Relaxed structures from a DFT study of a free-standing (-101) film of 8 cation layers cut from monoclinic (P21/c) Hf0.5Zr0.5O2; Hf and Zr in alternate planes, with 1 × (O replaced by NH) on each face per 35 Å² cell

They can include metastable forms, forms that only their symmetry keeps from distorting, and reference structures, such as a clean host or a free molecule. Many lattices were held, and may come from another functional. Learned potentials proposed many of the starting structures, and made any amorphous part.

A film (2 H, 8 Hf, 2 N, 30 O and 8 Zr atoms), relaxed in r2SCAN+rVV10:
50
Lattice="5.2088 0 0 0 6.7262 0 0 0 31.9" pbc="T T F"
H 0.575 3.053 7.021
N 0.168 2.833 7.927
O 1.226 5.868 8.941
Hf 0.183 1.061 9.037
O 3.981 6.219 9.176
Zr 5.121 4.377 9.373
O 1.883 1.353 10.053
O 4.521 2.299 10.281
Zr 2.464 6.074 10.658
O 1.389 4.094 10.858
O 3.874 4.524 11.158
Hf 2.826 2.592 11.379
O 3.343 0.622 12.05
O 0.758 6.283 11.969
Hf 0.227 4.355 12.73
O 1.269 2.386 12.859
Zr 5.01 0.843 13.241
O 3.978 2.846 13.168
O 1.815 4.573 13.998
O 4.429 5.607 13.967
Zr 2.408 2.591 14.714
O 1.363 0.616 14.829
O 3.875 1.073 15.117
Hf 2.826 5.852 15.238
O 3.386 3.9 15.941
O 0.78 2.803 15.96
Hf 0.222 0.852 16.665
O 1.271 5.631 16.787
O 3.967 6.088 17.073
Zr 5.013 4.112 17.186
O 1.826 1.098 17.936
O 4.423 2.131 17.906
O 1.376 3.859 18.733
Zr 2.407 5.863 18.664
O 3.875 4.318 19.042
Hf 2.833 2.349 19.172
O 3.364 0.421 19.935
O 0.738 6.083 19.85
Hf 0.225 4.114 20.522
O 1.272 2.182 20.745
O 3.997 2.611 21.043
Zr 5.073 0.631 21.247
O 1.923 4.409 21.615
O 4.496 5.351 21.853
Zr 2.521 2.328 22.527
O 1.381 0.486 22.724
Hf 2.792 5.643 22.863
O 3.834 0.838 22.961
N 2.772 3.871 23.973
H 3.179 3.651 24.879
